Relaxed structures: P4/mmm CoPt(100) on Fd-3m C(100)

4 cells of CoPt(100) on 6 of C(100), with [001] along [001]; the film is strained by −0.1% and −4.1% in the plane and +2.3% along its normal. The learned potential PET-MAD placed the film on the substrate, for up to three pairs of terminations. DFT then relaxed up to 6 Å on each side of the interface, with the rest of the substrate held and the rest of the film rigid, and the same atoms of each slab alone.

The interface (96 C, 20 Co, 12 H and 20 Pt atoms), relaxed in r2SCAN+rVV10:
148
Lattice="2.5165 2.5165 0 -7.5494 7.5494 0 0 0 43.2" pbc="T T F"
H -0.246 1.26 7.496
H -2.762 3.776 7.496
H -0.246 3.776 7.496
H -5.279 6.293 7.496
H -2.762 6.293 7.496
H -5.279 8.809 7.496
H 1.154 1.255 8.261
H -1.362 3.772 8.261
H 1.155 3.772 8.261
H -3.878 6.288 8.261
H -1.362 6.288 8.261
H -3.878 8.805 8.261
C 0.148 1.259 8.513
C -2.368 3.776 8.513
C 0.148 3.775 8.513
C -4.884 6.292 8.513
C -2.368 6.292 8.513
C -4.884 8.808 8.513
C -0.005 2.517 9.348
C 2.511 2.517 9.348
C -2.522 5.034 9.348
C -0.005 5.034 9.348
C -2.522 7.55 9.348
C -5.038 7.55 9.348
C -1.26 2.517 10.247
C 1.256 2.517 10.247
C -3.776 5.033 10.247
C -1.26 5.033 10.247
C -6.293 7.55 10.247
C -3.776 7.55 10.247
C -1.258 1.258 11.131
C 1.259 1.258 11.131
C -3.774 3.775 11.131
C -1.258 3.775 11.131
C -6.291 6.291 11.131
C -3.774 6.291 11.131
C 0 1.258 12.019
C -2.516 3.774 12.019
C 0 3.774 12.019
C -5.033 6.291 12.019
C -2.517 6.291 12.019
C -5.033 8.807 12.019
C 0 0 12.905
C -2.517 2.517 12.905
C 0 2.516 12.905
C -5.033 5.033 12.905
C -2.516 5.033 12.905
C -5.033 7.549 12.905
C -1.258 2.517 13.794
C 1.258 2.516 13.794
C -3.775 5.033 13.794
C -1.258 5.033 13.794
C -6.291 7.549 13.794
C -3.775 7.549 13.794
C -1.258 1.258 14.684
C 1.258 1.258 14.684
C -3.775 3.775 14.684
C -1.258 3.775 14.684
C -6.291 6.291 14.684
C -3.775 6.291 14.684
C 0 1.258 15.574
C -2.516 3.775 15.574
C 0 3.775 15.574
C -5.033 6.291 15.574
C -2.516 6.291 15.574
C -5.033 8.808 15.574
C 0 0 16.463
C -2.517 2.517 16.463
C 0 2.516 16.463
C -5.033 5.033 16.463
C -2.516 5.033 16.463
C -5.033 7.549 16.463
C -1.258 2.517 17.353
C 1.258 2.516 17.353
C -3.775 5.033 17.353
C -1.258 5.033 17.353
C -6.291 7.549 17.353
C -3.775 7.549 17.353
C -1.253 3.774 18.244
C 1.253 3.775 18.244
C -3.769 6.291 18.24
C -1.265 6.287 18.241
C -6.285 8.811 18.242
C -3.781 8.808 18.24
C 0.001 1.262 19.109
C -2.518 3.77 19.108
C -5.033 6.291 19.102
C 0 3.774 19.16
C -2.516 6.289 19.153
C -5.033 8.81 19.153
C 0.007 0.077 20.026
C -0.001 2.446 20.032
C -2.516 2.587 20.032
C -2.525 4.954 20.024
C -5.033 5.101 20.015
C -5.033 7.482 20.015
C 1.266 2.521 20.937
C -1.269 5.027 20.935
C -3.775 7.55 20.913
C -1.259 2.515 20.966
C -3.786 5.03 20.954
C -6.28 7.552 20.955
C -0.791 3.779 21.711
C 0.792 3.769 21.717
C -3.307 6.3 21.672
C -1.777 6.295 21.725
C -5.776 8.804 21.727
C -4.236 8.798 21.674
Co 1.042 2.818 23.421
Co -1.038 4.706 23.397
Co -2.757 6.517 23.495
Co -4.787 8.58 23.477
Pt -1.246 2.517 24.726
Pt -5.035 6.278 24.718
Pt -3.136 4.365 24.826
Pt -6.9 8.184 24.825
Co 0.937 2.839 26.146
Co -2.832 6.598 26.148
Co -4.685 8.451 26.147
Co -0.898 4.672 26.151
Pt -1.223 2.474 27.498
Pt -3.111 4.365 27.516
Pt -4.996 6.252 27.494
Pt -6.884 8.138 27.513
Co 0.983 2.788 28.86
Co -0.905 4.675 28.86
Co -2.792 6.562 28.86
Co -4.679 8.45 28.86
Pt -1.219 2.473 30.227
Pt -3.107 4.36 30.227
Pt -4.994 6.248 30.227
Pt -6.881 8.135 30.227
Co 0.983 2.788 31.594
Co -0.905 4.675 31.594
Co -2.792 6.562 31.594
Co -4.679 8.45 31.594
Pt -1.219 2.473 32.961
Pt -3.107 4.36 32.961
Pt -4.994 6.248 32.961
Pt -6.881 8.135 32.961
Co 0.983 2.788 34.328
Co -0.905 4.675 34.328
Co -2.792 6.562 34.328
Co -4.679 8.45 34.328
Pt -1.219 2.473 35.694
Pt -3.107 4.36 35.694
Pt -4.994 6.248 35.694
Pt -6.881 8.135 35.694

The strained slab of P4/mmm CoPt(100) alone (20 Co and 20 Pt atoms), relaxed in r2SCAN+rVV10:
40
Lattice="2.5165 2.5165 0 -7.5494 7.5494 0 0 0 25.6" pbc="T T F"
Co 0.958 2.818 6.845
Co -0.933 4.71 6.849
Co -2.816 6.593 6.845
Co -4.708 8.484 6.849
Pt 0.626 0.634 8.007
Pt -1.258 2.518 7.993
Pt -3.149 4.409 8.007
Pt -5.033 6.293 7.993
Co 0.946 2.83 9.433
Co -0.94 4.716 9.431
Co -2.828 6.605 9.433
Co -4.715 8.491 9.431
Pt -1.251 2.511 10.77
Pt -3.143 4.404 10.775
Pt -5.025 6.286 10.77
Pt -6.918 8.178 10.775
Co 0.951 2.825 12.117
Co -0.936 4.713 12.117
Co -2.824 6.6 12.117
Co -4.711 8.487 12.117
Pt -1.251 2.511 13.483
Pt -3.138 4.398 13.483
Pt -5.025 6.286 13.483
Pt -6.913 8.173 13.483
Co 0.951 2.825 14.85
Co -0.936 4.713 14.85
Co -2.824 6.6 14.85
Co -4.711 8.487 14.85
Pt -1.251 2.511 16.217
Pt -3.138 4.398 16.217
Pt -5.025 6.286 16.217
Pt -6.913 8.173 16.217
Co 0.951 2.825 17.584
Co -0.936 4.713 17.584
Co -2.824 6.6 17.584
Co -4.711 8.487 17.584
Pt -1.251 2.511 18.951
Pt -3.138 4.398 18.951
Pt -5.025 6.286 18.951
Pt -6.913 8.173 18.951

The interface (96 C, 20 Co, 12 H and 20 Pt atoms), relaxed in r2SCAN+rVV10:
148
Lattice="2.5165 2.5165 0 -7.5494 7.5494 0 0 0 43.2" pbc="T T F"
H -0.246 1.26 7.382
H -2.762 3.776 7.382
H -0.246 3.776 7.382
H -5.279 6.293 7.382
H -2.762 6.293 7.382
H -5.279 8.809 7.382
H 1.154 1.255 8.147
H -1.362 3.772 8.147
H 1.155 3.772 8.147
H -3.878 6.288 8.147
H -1.362 6.288 8.147
H -3.878 8.805 8.147
C 0.148 1.259 8.399
C -2.368 3.776 8.399
C 0.148 3.775 8.399
C -4.884 6.292 8.399
C -2.368 6.292 8.399
C -4.884 8.808 8.399
C -0.005 2.517 9.234
C 2.511 2.517 9.234
C -2.522 5.034 9.234
C -0.005 5.034 9.234
C -2.522 7.55 9.234
C -5.038 7.55 9.234
C -1.26 2.517 10.133
C 1.256 2.517 10.133
C -3.776 5.033 10.133
C -1.26 5.033 10.133
C -6.293 7.55 10.133
C -3.776 7.55 10.133
C -1.258 1.258 11.017
C 1.259 1.258 11.017
C -3.774 3.775 11.017
C -1.258 3.775 11.017
C -6.291 6.291 11.017
C -3.774 6.291 11.017
C 0 1.258 11.905
C -2.516 3.774 11.905
C 0 3.774 11.905
C -5.033 6.291 11.905
C -2.517 6.291 11.905
C -5.033 8.807 11.905
C 0 0 12.79
C -2.517 2.517 12.79
C 0 2.516 12.79
C -5.033 5.033 12.79
C -2.516 5.033 12.79
C -5.033 7.549 12.79
C -1.258 2.517 13.68
C 1.258 2.516 13.68
C -3.775 5.033 13.68
C -1.258 5.033 13.68
C -6.291 7.549 13.68
C -3.775 7.549 13.68
C -1.258 1.258 14.57
C 1.258 1.258 14.57
C -3.775 3.775 14.57
C -1.258 3.775 14.57
C -6.291 6.291 14.57
C -3.775 6.291 14.57
C 0 1.258 15.46
C -2.516 3.775 15.46
C 0 3.775 15.46
C -5.033 6.291 15.46
C -2.516 6.291 15.46
C -5.033 8.808 15.46
C 0 0 16.349
C -2.517 2.517 16.349
C 0 2.516 16.349
C -5.033 5.033 16.349
C -2.516 5.033 16.349
C -5.033 7.549 16.349
C -1.258 2.517 17.239
C 1.258 2.516 17.239
C -3.775 5.033 17.239
C -1.258 5.033 17.239
C -6.291 7.549 17.239
C -3.775 7.549 17.239
C -1.247 1.259 18.12
C 1.254 1.254 18.128
C -3.769 3.778 18.129
C -1.26 3.775 18.123
C -6.285 6.29 18.133
C -3.779 6.292 18.133
C 0.002 1.258 19.035
C -2.514 3.774 19.034
C 0.006 3.776 18.979
C -2.517 6.294 19
C -5.031 8.802 18.999
C -5.032 6.289 19.053
C 0.002 2.59 19.89
C 0.003 4.961 19.893
C -2.508 5.104 19.908
C -2.517 7.48 19.928
C -5.031 7.616 19.927
C -5.038 9.992 19.905
C -1.254 2.516 20.786
C 1.247 2.526 20.833
C -3.765 5.036 20.818
C -1.244 5.029 20.836
C -6.299 7.555 20.819
C -3.774 7.549 20.877
C -0.779 1.278 21.552
C 0.737 1.278 21.585
C -3.247 3.764 21.583
C -1.728 3.755 21.552
C -5.841 6.326 21.628
C -4.215 6.26 21.634
Pt -0.287 1.491 23.532
Pt -2.194 3.512 23.533
Pt -3.986 5.505 23.553
Pt -6.054 7.039 23.566
Co 0.014 3.756 24.93
Co -1.868 5.677 24.948
Co -3.761 7.526 24.992
Co -5.651 9.377 24.951
Pt -0.313 1.545 26.261
Pt -2.172 3.441 26.264
Pt -4.067 5.315 26.308
Pt -5.968 7.22 26.313
Co 0.016 3.75 27.649
Co -1.86 5.628 27.648
Co -5.659 9.426 27.648
Co -3.758 7.525 27.656
Pt -0.298 1.548 29.02
Pt -2.185 3.435 29.02
Pt -4.072 5.323 29.02
Pt -5.96 7.21 29.02
Co 0.017 3.75 30.387
Co -1.87 5.637 30.387
Co -3.758 7.524 30.387
Co -5.645 9.412 30.387
Pt -0.298 1.548 31.754
Pt -2.185 3.435 31.754
Pt -4.072 5.323 31.754
Pt -5.96 7.21 31.754
Co 0.017 3.75 33.121
Co -1.87 5.637 33.121
Co -3.758 7.524 33.121
Co -5.645 9.412 33.121
Pt -0.298 1.548 34.488
Pt -2.185 3.435 34.488
Pt -4.072 5.323 34.488
Pt -5.96 7.21 34.488
Co 0.017 3.75 35.855
Co -1.87 5.637 35.855
Co -3.758 7.524 35.855
Co -5.645 9.412 35.855

The strained slab of P4/mmm CoPt(100) alone (20 Co and 20 Pt atoms), relaxed in r2SCAN+rVV10:
40
Lattice="2.5165 2.5165 0 -7.5494 7.5494 0 0 0 25.6" pbc="T T F"
Pt -0.277 1.537 6.726
Pt -2.165 3.424 6.726
Pt -4.052 5.311 6.726
Pt -5.939 7.199 6.726
Co 0.038 3.738 8.021
Co -1.85 5.626 8.021
Co -3.737 7.513 8.021
Co -5.624 9.4 8.021
Pt -0.277 1.536 9.423
Pt -2.164 3.423 9.423
Pt -4.051 5.311 9.423
Pt -5.939 7.198 9.423
Co 0.038 3.738 10.799
Co -1.849 5.625 10.799
Co -3.737 7.513 10.799
Co -5.624 9.4 10.799
Pt -0.277 1.536 12.117
Pt -2.164 3.423 12.117
Pt -4.051 5.311 12.117
Pt -5.939 7.198 12.117
Co 0.038 3.738 13.483
Co -1.849 5.625 13.483
Co -3.737 7.513 13.483
Co -5.624 9.4 13.483
Pt -0.277 1.536 14.85
Pt -2.164 3.423 14.85
Pt -4.051 5.311 14.85
Pt -5.939 7.198 14.85
Co 0.038 3.738 16.217
Co -1.849 5.625 16.217
Co -3.737 7.513 16.217
Co -5.624 9.4 16.217
Pt -0.277 1.536 17.584
Pt -2.164 3.423 17.584
Pt -4.051 5.311 17.584
Pt -5.939 7.198 17.584
Co 0.038 3.738 18.951
Co -1.849 5.625 18.951
Co -3.737 7.513 18.951
Co -5.624 9.4 18.951
